Relaxed structures: amorphous Ta57Nb34La9 oxide

A learned potential made each cell by melting and quenching, and DFT then relaxed it at 0 K.

A cell of the glass, with its volume free (La3Nb10O72Ta17), relaxed in r2SCAN+rVV10:
102
Lattice="11.2899 0 0 0 11.2899 0 0 0 11.2899" pbc="T T T"
O 7.335 11.035 0.104
O 10.313 2.552 0.235
O 2.276 6.899 0.419
O 4.635 9.918 0.418
O 0.843 9.194 0.618
O 0.611 0.515 0.746
O 3.643 4.161 0.764
Ta 8.71 3.285 0.925
O 7.04 4.468 0.859
Nb 6.049 10.588 1.336
Ta 5.205 4.904 1.477
O 10.704 6.908 1.519
O 6.706 8.544 1.533
Ta 1.187 7.616 1.725
Ta 10.845 10.32 1.664
O 5.289 0.876 1.984
O 8.124 2.025 2.038
O 9.491 4.608 2.101
O 9.328 9.358 2.219
La 3.262 2.167 2.363
O 2.76 10.929 2.355
O 5.359 3.517 2.681
O 4.621 6.195 2.664
O 2.939 8.023 2.768
Ta 7.675 8.72 3.035
O 0.655 9.194 3.027
O 10.667 0.269 3.102
Nb 10.21 5.978 3.126
O 7.048 10.532 3.173
O 1.037 6.414 3.287
O 8.716 7.012 3.469
O 2.807 4.441 3.62
Ta 2.505 9.733 3.725
O 1.381 2.228 3.77
La 6.65 1.728 3.918
Nb 3.193 6.343 4.016
O 10.882 4.548 4.312
O 6.304 8.072 4.276
O 8.159 3.408 4.608
O 4.115 1.51 4.698
Ta 1.24 3.808 4.7
O 4.146 9.975 4.72
Ta 10.993 0.168 4.962
O 1.538 10.827 4.994
O 2.351 8.021 5.132
O 10.269 1.839 5.318
O 4.534 6.362 5.304
O 9.794 10.083 5.377
O 10.587 7.237 5.465
O 1.944 5.545 5.584
Nb 4.393 0.149 5.883
O 6.156 0.24 5.898
Ta 6.214 7.223 5.925
O 5.981 3.422 6.104
O 7.383 5.757 6.054
Nb 1.038 7.147 6.155
Ta 7.999 3.972 6.3
O 7.877 8.303 6.267
O 1.073 3.135 6.487
Ta 9.602 8.64 6.739
O 9.819 4.182 6.937
O 0.472 8.991 6.925
O 0.13 0.437 7.029
O 8.497 2.049 7.216
Nb 10.713 2.492 7.161
O 5.498 8.089 7.436
O 3.099 10.975 7.399
Nb 5.169 3.736 7.769
O 1.557 6.718 7.893
Ta 1.38 10.411 7.888
O 9.822 7.082 7.967
O 5.235 5.594 8.147
O 5.669 1.848 8.231
O 3.384 3.242 8.205
O 7.209 3.91 8.322
O 9.346 9.693 8.284
O 7.083 11.116 8.734
Nb 7.468 1.661 8.775
O 11.043 2.39 8.983
O 7.493 6.453 9.175
O 1.816 9.072 9.216
Ta 5.666 7.422 9.263
O 0.969 0.168 9.449
O 9.143 0.727 9.549
Nb 2.009 6.964 9.731
O 3.843 7.609 9.685
Ta 9.562 6.764 9.788
O 6.648 8.885 9.823
O 2.246 5.041 9.882
Ta 8.291 10.104 9.92
O 5.207 3.697 9.975
Nb 3.296 3.495 10.137
Ta 7.022 4.795 10.111
O 0.107 6.861 10.16
Ta 10.821 1.051 10.473
O 7.708 2.771 10.46
O 8.965 5.06 10.577
O 8.998 8.326 10.562
O 2.809 1.903 10.933
O 5.687 6.049 10.9
La 2.59 10.632 11.089
O 9.919 10.645 11.215

A cell of the glass, with its volume free (La3Nb10O72Ta17), relaxed in r2SCAN+rVV10:
102
Lattice="11.357 0 0 0 11.357 0 0 0 11.357" pbc="T T T"
O 5.052 0.203 0.016
O 1.397 7.65 0.211
O 6.831 7.63 0.258
O 11.218 2.368 0.617
O 4.124 8.048 0.714
O 7.376 10.466 0.826
O 3.008 3.439 0.924
Ta 4.244 1.902 0.992
O 7.977 3.703 1.414
Nb 5.799 7.446 1.702
Ta 2.6 7.935 1.718
O 9.113 8.483 1.656
O 0.045 11.218 1.686
O 6.231 1.377 1.796
O 10.621 5.409 1.766
O 4.758 5.8 1.848
O 2.25 9.783 1.834
O 1.969 5.965 2.176
Ta 0.248 1.771 2.339
O 4.913 3.262 2.418
Ta 3.39 4.598 2.368
O 5.595 9.252 2.37
O 3.463 1.017 2.466
Ta 6.45 10.883 2.566
Ta 6.866 3.085 2.71
O 0.709 8.086 2.83
O 1.363 3.213 2.958
O 7.25 7.102 2.952
O 9.977 2.013 3.07
Ta 0.132 6.258 3.082
Ta 0.807 10.126 3.088
O 3.48 7.688 3.509
Ta 8.912 8.64 3.494
O 7.836 10.273 3.648
O 1.253 0.542 3.749
O 6.625 4.693 3.744
O 5.2 0.023 3.909
O 9.805 6.902 3.923
O 10.437 9.675 3.878
O 7.656 2.092 4.099
O 3.159 4.528 4.242
Ta 3.352 0.302 4.349
Nb 7.916 5.817 4.514
O 2.462 9.911 4.471
O 9.15 4.344 4.568
O 0.488 5.164 4.589
Ta 1.702 3.397 4.946
Nb 9.406 2.47 5.015
O 2.9 1.99 5.122
O 7.88 7.983 5.099
O 11.285 2.604 5.218
Ta 3.376 8.118 5.394
O 9.614 0.528 5.514
O 1.525 7.341 5.533
O 5.171 8.837 5.454
O 4.036 0.077 6.161
O 7.319 5.646 6.182
Nb 6.846 9.069 6.37
O 0.197 9.605 6.39
Ta 0.693 5.924 6.501
O 4.004 6.637 6.508
O 1.509 4.179 6.65
O 6.635 10.964 6.719
O 8.771 2.718 6.852
Nb 10.051 10.739 6.874
O 8.831 9.399 6.956
O 10.335 6.08 7.104
O 2.873 9.119 7.051
O 5.526 2.553 7.237
Ta 5.233 0.672 7.471
O 6.572 7.993 7.75
O 1.857 6.226 8.004
Ta 1.292 9.536 7.959
O 9.2 0.403 8.291
Nb 3.929 5.874 8.279
La 8.139 6.232 8.254
O 0.267 11.16 8.269
O 3.773 4.056 8.463
O 3.577 1.148 8.571
Nb 8.573 2.168 8.653
O 5.76 5.459 8.803
O 0.418 8.148 8.868
Ta 5.626 3.448 9.014
O 6.596 1.472 9.053
O 5.279 10.73 9.05
O 7.61 3.865 9.226
O 10.101 2.723 9.477
O 2.263 10.045 9.652
O 7.607 9.672 9.785
O 3.286 6.566 9.913
Nb 1.309 6.774 9.925
Nb 3.578 11.322 9.976
O 0.293 5.352 10.251
O 9.083 7.03 10.305
La 10.876 0.455 10.485
Nb 6.904 11.256 10.452
O 8.414 1.021 10.627
O 5.144 2.923 10.729
O 10.129 9.687 10.771
Ta 8.658 8.651 11.117
O 2.757 1.099 11.224
La 9.791 4.253 11.325

A cell of the glass, with its volume free (La2Nb10O68Ta16), relaxed in r2SCAN+rVV10:
96
Lattice="11.0162 0 0 0 11.0162 0 0 0 11.0162" pbc="T T T"
O 0.476 0.908 0.3
O 5.097 6.186 0.279
O 6.158 1.837 0.385
O 10.006 5.09 0.504
O 8.996 2.49 0.589
O 1.584 5.578 0.647
Nb 6.721 7.207 0.627
O 8.438 8.12 0.738
O 2.87 10.252 1.031
O 3.057 7.547 1.127
Ta 8.523 4.262 1.23
Ta 9.754 0.902 1.356
O 10.31 9.981 1.444
O 7.379 5.765 1.585
O 10.966 7.63 1.664
Ta 4.242 9.105 1.725
O 7.95 0.361 1.814
O 5.415 10.669 2.027
O 6.085 8.261 2.206
Ta 6.201 1.557 2.289
Nb 1.448 6.465 2.323
O 7.034 3.305 2.66
O 10.461 1.468 2.872
O 9.253 4.384 2.99
O 4.617 2.06 3.096
Nb 10.518 8.908 3.208
Nb 6.947 9.882 3.3
O 3.091 5.994 3.391
O 0.443 5.512 3.497
O 1.425 8.118 3.475
O 3.783 8.882 3.507
O 8.762 9.546 3.521
O 2.238 3.037 3.617
O 6.694 0.558 3.981
O 3.017 0.095 4.292
Nb 7.787 4.328 4.313
O 0.455 10.106 4.308
La 0.154 3.082 4.416
O 9.986 7.494 4.357
Ta 3.356 1.928 4.603
O 7.25 6.034 4.586
O 8.758 2.533 4.707
Ta 2.277 9.394 4.74
O 6.439 8.878 4.783
Nb 3.274 5.901 5.204
Ta 10.735 6.196 5.524
O 3.954 4.127 5.578
O 9.5 4.78 5.621
O 4.972 6.557 5.617
O 1.725 1.744 5.831
O 1.445 5.347 5.808
O 2.601 7.774 5.831
O 6.801 3.494 5.856
O 4.706 1.731 6.005
Ta 6.579 7.528 6.141
Ta 8.499 2.339 6.555
O 1.781 10.119 6.555
O 7.854 0.651 6.759
O 10.383 2.1 6.764
O 7.919 8.857 6.943
O 10.81 7.224 7.013
Ta 0.739 0.664 7.116
Ta 5.062 3.288 7.058
O 7.746 6.326 7.1
O 5.414 8.21 7.477
O 10.248 10.578 7.503
O 3.329 3.253 7.929
O 5.849 4.763 8.091
Ta 8.333 10.252 8.068
O 8.071 3.328 8.154
La 1.552 8.146 8.198
O 5.757 2.127 8.536
O 1.496 1.07 8.747
Ta 7.64 5.299 8.66
O 9.655 5.164 8.798
O 6.479 10.199 8.809
Nb 4.949 9.153 9.096
O 3.377 10.109 9.126
O 1.808 5.853 9.16
O 3.69 7.474 9.316
O 8.338 0.938 9.437
Nb 2.615 2.981 9.62
O 9.145 9.43 9.617
Nb 7.119 2.241 9.804
O 7.246 6.768 9.801
O 0.807 3.456 9.886
Ta 0.102 5.259 9.931
O 10.834 7.209 10.004
O 0.837 9.519 10.136
O 7.45 4.124 10.446
O 3.574 4.272 10.512
Nb 1.921 0.018 10.591
O 3.198 1.531 10.596
Ta 3.317 6.208 10.668
O 5.344 8.789 10.936
Ta 10.111 8.625 10.98

A cell of the glass, with its volume free (La3Nb10O72Ta17), relaxed in r2SCAN+rVV10:
102
Lattice="11.1563 0 0 0 11.1563 0 0 0 11.1563" pbc="T T T"
O 9.163 10.96 0.124
O 5.984 0.172 0.178
O 5.091 3.818 0.178
Ta 7.932 1.167 0.405
O 1.645 5.973 0.378
Ta 0.935 4.208 0.495
O 7.821 5.217 0.508
Ta 6.824 6.949 0.8
Nb 10.661 10.097 0.918
O 0.505 8.188 1.03
O 8.81 2.583 1.056
O 2.543 3.506 1.24
O 4.155 9.914 1.178
O 6.925 8.844 1.339
O 5.033 6.986 1.653
La 2.844 7.809 1.824
Ta 4.341 3.466 1.864
Nb 5.863 10.245 1.917
O 0.018 4.079 2.116
O 9.616 8.94 2.149
O 7.199 0.623 2.178
O 11.117 0.071 2.301
O 4.415 1.696 2.531
O 6.276 3.253 2.637
O 7.177 6.351 2.561
La 8.424 4.299 2.71
Ta 10.819 7.783 3.014
O 4.267 4.922 3.06
O 1.274 6.479 3.141
O 9.911 6.18 3.178
O 1.211 9.184 3.374
Ta 6.087 1.609 3.65
Ta 5.465 6.42 3.605
O 5.574 10.781 3.671
O 3.919 7.717 3.865
Nb 0.509 4.881 3.954
Ta 0.74 10.88 4.172
O 1.958 1.066 4.341
O 6.292 8.133 4.293
O 7.896 2.091 4.422
O 1.753 3.709 4.449
O 10.051 3.68 4.439
O 6.749 5.258 4.648
O 10.19 0.516 4.679
O 10.352 8.366 4.805
O 5.309 1.909 5.295
Ta 9.552 2.124 5.336
O 3.221 9.531 5.42
Nb 4.872 8.516 5.521
O 0.204 5.822 5.631
O 4.875 6.4 5.605
Nb 2.259 2.242 6.093
O 8.648 6.498 6.107
O 0.864 10.426 6.068
O 5.616 10.249 6.225
O 0.285 2.383 6.308
Nb 10.281 7.332 6.338
Ta 6.76 5.945 6.436
O 3.226 3.678 6.495
O 3.376 0.795 6.643
Ta 5.311 0.744 6.933
O 1.087 7.88 6.905
O 7.289 4.236 6.973
O 6.317 7.886 6.954
Ta 2.169 9.41 6.985
O 7.11 1.323 7.159
O 9.283 2.43 7.211
La 2.572 5.81 7.397
O 3.855 8.186 7.449
O 9.492 8.795 7.393
O 0.619 4.584 8.039
O 5.264 5.818 8.013
O 1.799 2.056 8.142
Ta 7.581 2.828 8.268
Ta 11.056 2.937 8.266
O 5.414 2.878 8.409
O 7.723 6.624 8.574
O 2.185 10.409 8.64
O 5.097 0.13 8.748
Nb 5.55 7.784 8.784
O 10.099 6.716 8.878
O 10.802 0.984 9.026
O 9.36 3.754 9.112
Ta 8.811 8.335 9.083
O 7.003 9.002 9.262
O 3.239 4.725 9.353
O 1.657 7.365 9.354
O 7.084 4.341 9.528
Ta 5.036 4.399 9.464
Nb 1.385 0.724 9.577
O 7.554 1.699 9.82
Nb 8.662 5.406 9.931
O 4.399 8.882 9.885
O 10.339 8.884 10.158
O 0.656 2.89 10.288
O 5.693 6.54 10.349
Nb 0.293 7.119 10.419
Ta 4.405 10.766 10.378
O 3.152 0.961 10.575
O 10.511 5.352 10.877
O 8.449 7.344 10.851
O 0.979 10.7 11.055

A cell of the glass, with its volume free (La3Nb10O72Ta17), relaxed in r2SCAN+rVV10:
102
Lattice="11.4733 0 0 0 11.4733 0 0 0 11.4733" pbc="T T T"
O 0.047 4.184 0.132
O 9.23 8.465 0.123
Ta 8.574 10.265 0.303
O 3.956 10.521 0.273
O 1.127 1.743 0.394
O 2.097 8.531 0.358
O 7.009 6.819 0.599
Ta 11.317 0.155 0.733
Ta 5.135 6.69 0.815
Ta 8.887 6.747 0.817
La 1.196 6.452 0.876
Ta 5.632 9.981 1.038
O 3.609 1.577 1.234
O 10.349 1.775 1.39
Ta 5.495 2.022 1.599
Ta 8.916 3.171 1.637
O 10.567 6.362 1.734
Ta 0.663 3.027 1.809
O 3.411 6.392 1.824
O 1.229 10.931 1.819
O 2.022 4.359 1.929
O 7.52 9.941 1.922
O 9.895 10.571 1.894
O 8.477 4.988 2.008
O 5.224 8.477 2.004
O 5.658 0.149 2.071
O 7.379 2.331 2.246
O 4.878 3.503 2.576
O 10.558 3.863 2.745
O 5.648 5.998 2.847
O 8.608 7.377 2.883
O 1.107 1.737 3.04
Ta 3.683 4.893 3.034
Nb 9.903 5.719 3.602
Nb 8.744 9.747 3.596
Ta 1.697 11.357 3.727
O 3.486 11.259 3.796
Ta 6.848 6.887 4.046
O 11.193 6.922 4.089
O 2.637 3.697 4.168
O 1.043 9.646 4.199
O 7.09 8.806 4.283
O 8.209 11.3 4.347
O 8.163 5.665 4.688
O 3.624 5.866 4.684
O 10.001 9.151 4.792
La 5.468 10.596 4.959
O 10.432 4.714 5.214
O 1.268 0.652 5.404
O 5.103 3.591 5.443
Ta 0.331 8.346 5.486
O 5.875 6.631 5.618
O 2.09 7.627 5.575
Ta 3.368 4 5.874
O 10.169 0.588 6.032
O 4.514 8.832 6.022
O 7.563 2.226 6.13
Ta 3.806 7.192 6.242
Ta 8.299 0.581 6.428
O 7.07 10.715 6.558
O 11.155 6.871 6.702
O 2.741 2.491 6.786
La 6.826 4.315 6.801
O 1.695 5.018 6.824
O 4.548 0.199 6.881
Ta 0.277 1.145 6.937
Nb 11.102 4.983 6.94
O 0.611 9.513 6.955
O 11.457 2.954 7.059
O 4.103 5.335 7.198
Nb 3.716 1.321 7.938
O 1.893 0.527 8.015
O 9.643 4.76 8.145
O 3.121 7.323 8.132
O 5.046 2.738 8.2
O 11.061 0.01 8.397
O 8.49 0.642 8.363
Nb 2.497 5.468 8.621
Nb 0.965 10.22 8.73
O 0.538 4.965 9.027
O 6.183 5.189 9.004
O 7.276 2.936 9.22
O 2.905 9.941 9.157
O 3.404 4.129 9.471
O 10.272 2.463 9.621
O 0.8 8.589 9.568
Nb 8.489 1.737 9.85
Nb 5.404 3.83 9.822
O 3.669 1.199 9.936
Ta 10.455 4.33 10.011
Nb 2.814 8.353 10.193
O 2.283 6.413 10.301
O 9.504 5.851 10.74
O 1.15 11.135 10.732
O 4.614 7.877 10.909
O 10.145 10.952 10.867
O 6.803 9.823 11.034
O 7.965 0.674 11.331
O 8.778 3.416 11.299
Nb 2.809 0.504 11.378
O 5.809 2.537 11.352
O 4.967 5.053 11.418

A cell of the glass, with its volume free (La2Nb10O68Ta16), relaxed in r2SCAN+rVV10:
96
Lattice="11.6843 0 0 0 11.6843 0 0 0 11.6843" pbc="T T T"
Nb 9.151 11.241 0.122
O 8.629 1.428 0.333
O 4.78 0.197 0.366
O 0.616 3.297 0.886
O 10.89 11.267 0.909
O 0.51 8.783 1.13
O 7.273 6.147 1.182
O 4.917 4.1 1.338
O 10.324 5.26 1.431
O 3.029 9.662 1.414
O 3.017 1.98 1.543
Nb 3.195 11.498 1.566
Ta 2.188 7.889 1.666
O 7.901 3.597 1.997
O 1.143 6.261 1.974
Nb 8.577 5.319 2.1
O 8.466 11.307 2.119
Ta 8.341 1.723 2.179
Ta 0.38 4.596 2.226
Ta 0.205 10.283 2.237
O 1.484 11.597 2.59
Ta 3.815 3.348 2.747
O 3.58 7.328 2.882
O 9.886 1.831 3.109
O 2.065 3.982 3.059
O 4.246 11.387 3.105
O 6.767 1.413 3.18
O 10.504 10.251 3.442
O 1.247 8.906 3.574
O 4.547 4.85 3.843
O 11.116 4.22 3.851
O 8.698 5.823 3.905
O 4.401 2.14 4.023
Nb 8.594 10.568 3.98
O 6.676 10.605 4.107
Ta 5.544 0.454 4.302
Nb 4.021 6.46 4.555
O 11.168 6.915 4.637
O 8.778 8.857 4.806
O 2.223 6.746 5.066
O 9.023 0.086 5.213
Ta 10.062 5.223 5.196
O 5.349 7.582 5.241
Ta 0.833 8.019 5.216
O 1.122 0.672 5.435
La 10.616 1.869 5.358
O 9.218 3.693 5.728
O 4.101 11.511 5.804
O 6.314 0.904 6.014
O 11.585 4.716 6.438
O 1.931 9.471 6.394
O 4.373 5.674 6.529
O 11.107 8.954 6.515
Nb 2.256 11.459 6.451
Ta 9.161 8.328 6.555
O 9.623 6.496 6.734
O 7.361 7.917 6.848
Nb 5.715 6.913 7.087
O 1.013 7.17 7.236
Ta 5.002 0.99 7.395
O 3.056 1.138 7.643
O 10.699 1.107 7.625
O 5.261 2.729 7.688
O 6.872 5.555 7.983
Nb 11.647 5.637 8.06
O 1.157 11.055 8.089
Ta 0.907 8.954 8.177
O 9.044 9.331 8.239
O 4.987 7.957 8.377
La 3.477 3.984 8.496
O 9.974 4.832 8.829
O 1.124 4.641 8.904
O 5.568 0.08 8.967
Nb 11.306 0.291 9.082
Ta 8.262 5.406 9.234
O 3.344 6.102 9.217
O 11.251 7.467 9.176
O 2.352 8.685 9.25
O 11.371 9.88 9.465
O 8.61 7.117 9.837
Ta 9.834 8.64 9.797
O 9.663 11.653 10.035
Ta 3.857 7.596 10.075
O 0.321 1.607 10.156
O 5.102 4.143 10.227
O 2.846 2.75 10.442
O 4.742 9.369 10.611
Ta 5.597 10.956 10.692
O 7.652 4.571 10.768
O 5.295 6.673 11.073
O 7.317 10.682 11.251
Nb 1.703 2.009 11.54
O 9.479 9.267 11.5
O 2.066 0.17 11.627
Ta 5.871 4.989 11.603
O 2.778 7.368 11.68
